Relaxed surfaces of Ti2AlTc (Pmma)

Miller indices refer to the conventional cell with roughly a = 4.4 Å, b = 3.2 Å, c = 8.7 Å. A slab's termination, or an adsorbate's site, needn't be the most stable one. Unless it was free, the lattice is the bulk crystal's, which may come from another functional.

A (001) slab (2 Al, 2 Tc and 4 Ti atoms), relaxed in r2SCAN:
8
Lattice="3.1969 0 0 0 4.4001 0 0 0 21.2086" pbc="T T F"
Ti 1.598 1.1 7.436
Al 0 3.3 7.377
Tc 0 1.1 9.423
Ti 1.598 3.3 9.647
Ti 1.598 1.1 11.561
Tc 0 3.3 11.786
Al 0 1.1 13.832
Ti 1.598 3.3 13.773

A (001) slab with Cl added as an adsorbate (8 Al, 1 Cl, 8 Tc and 16 Ti atoms), relaxed in r2SCAN with the first 16 atoms held:
33
Lattice="6.3938 4.4001 0 -6.3938 4.4001 0 0 0 21.2086" pbc="T T F"
Al -3.197 3.3 6.127
Al 0 3.3 6.127
Al 3.197 3.3 6.127
Al 0 7.7 6.127
Ti -1.598 1.1 6.186
Ti 1.598 1.1 6.186
Ti -1.598 5.5 6.186
Ti 1.598 5.5 6.186
Tc 0 1.1 8.173
Tc -3.197 5.5 8.173
Tc 0 5.5 8.173
Tc 3.197 5.5 8.173
Ti -4.795 3.3 8.397
Ti -1.598 3.3 8.397
Ti 1.598 3.3 8.397
Ti 4.795 3.3 8.397
Ti -4.773 5.51 10.295
Ti -1.578 5.486 10.332
Ti 1.578 5.486 10.332
Ti 4.773 5.51 10.295
Tc -3.194 3.298 10.54
Tc 3.194 3.298 10.54
Tc 0 7.71 10.502
Tc 0 3.294 10.576
Al 0 1.047 12.459
Ti -4.802 3.308 12.518
Ti 4.802 3.308 12.518
Ti -1.605 3.277 12.611
Ti 1.605 3.277 12.611
Al -3.186 5.498 12.574
Al 3.186 5.498 12.574
Al 0 5.576 12.562
Cl 0 3.891 14.455

A (001) slab with Cl added as an adsorbate (8 Al, 1 Cl, 8 Tc and 16 Ti atoms), relaxed in r2SCAN with the first 16 atoms held:
33
Lattice="6.3938 4.4001 0 -6.3938 4.4001 0 0 0 21.2086" pbc="T T F"
Al -3.197 3.3 6.127
Al 0 3.3 6.127
Al 3.197 3.3 6.127
Al 0 7.7 6.127
Ti -1.598 1.1 6.186
Ti 1.598 1.1 6.186
Ti -1.598 5.5 6.186
Ti 1.598 5.5 6.186
Tc 0 1.1 8.173
Tc -3.197 5.5 8.173
Tc 0 5.5 8.173
Tc 3.197 5.5 8.173
Ti -4.795 3.3 8.397
Ti -1.598 3.3 8.397
Ti 1.598 3.3 8.397
Ti 4.795 3.3 8.397
Ti -1.6 1.1 10.308
Ti 1.599 1.124 10.301
Ti -1.6 5.5 10.308
Ti 1.599 5.476 10.301
Tc -3.2 3.3 10.529
Tc 0.004 7.7 10.526
Tc -0.008 3.3 10.558
Tc 3.203 3.3 10.554
Al 0.014 1.089 12.52
Ti -4.796 3.3 12.526
Ti -1.595 3.3 12.533
Ti 4.789 3.3 12.532
Al -3.212 5.495 12.528
Al 0.014 5.511 12.52
Al 3.182 5.505 12.528
Ti 1.597 3.3 12.957
Cl 1.501 3.3 15.177

A (001) slab with OH added as an adsorbate (8 Al, 1 H, 1 O, 8 Tc and 16 Ti atoms), relaxed in r2SCAN with the first 16 atoms held:
34
Lattice="6.3938 4.4001 0 -6.3938 4.4001 0 0 0 21.2086" pbc="T T F"
Al -3.197 3.3 6.127
Al 0 3.3 6.127
Al 3.197 3.3 6.127
Al 0 7.7 6.127
Ti -1.598 1.1 6.186
Ti 1.598 1.1 6.186
Ti -1.598 5.5 6.186
Ti 1.598 5.5 6.186
Tc 0 1.1 8.173
Tc -3.197 5.5 8.173
Tc 0 5.5 8.173
Tc 3.197 5.5 8.173
Ti -4.795 3.3 8.397
Ti -1.598 3.3 8.397
Ti 1.598 3.3 8.397
Ti 4.795 3.3 8.397
Ti -1.569 1.105 10.293
Ti 1.569 5.505 10.293
Ti -4.764 5.49 10.351
Ti -1.629 5.49 10.351
Tc -3.197 3.289 10.547
Tc -0.002 3.299 10.535
Tc 3.197 3.316 10.506
Tc 0.002 7.699 10.535
Ti 1.595 3.3 12.517
Al 3.197 5.446 12.463
Ti -1.595 7.7 12.517
Al 0.005 1.104 12.579
Ti -4.762 3.296 12.592
Ti -1.632 3.296 12.592
Al -0.005 5.504 12.579
Al -3.197 5.593 12.637
O -3.197 4.072 13.837
H -3.197 4.234 14.786

A (001) slab with OH added as an adsorbate (8 Al, 1 H, 1 O, 8 Tc and 16 Ti atoms), relaxed in r2SCAN with the first 16 atoms held:
34
Lattice="6.3938 4.4001 0 -6.3938 4.4001 0 0 0 21.2086" pbc="T T F"
Al -3.197 3.3 6.127
Al 0 3.3 6.127
Al 3.197 3.3 6.127
Al 0 7.7 6.127
Ti -1.598 1.1 6.186
Ti 1.598 1.1 6.186
Ti -1.598 5.5 6.186
Ti 1.598 5.5 6.186
Tc 0 1.1 8.173
Tc -3.197 5.5 8.173
Tc 0 5.5 8.173
Tc 3.197 5.5 8.173
Ti -4.795 3.3 8.397
Ti -1.598 3.3 8.397
Ti 1.598 3.3 8.397
Ti 4.795 3.3 8.397
Ti 1.592 1.109 10.315
Ti -1.592 5.509 10.315
Ti 1.592 5.491 10.315
Ti 4.802 5.491 10.315
Tc -3.197 3.3 10.497
Tc 0.002 3.3 10.536
Tc -0.002 7.7 10.536
Tc 3.197 3.3 10.563
Ti -1.574 3.3 12.528
Al -3.197 5.381 12.478
Al 3.197 5.619 12.478
Ti 1.575 7.7 12.528
Al 0 1.1 12.607
Ti 1.628 3.3 12.622
Ti 4.766 3.3 12.622
Al 0 5.5 12.607
O 3.196 3.3 13.947
H 3.197 3.3 14.909
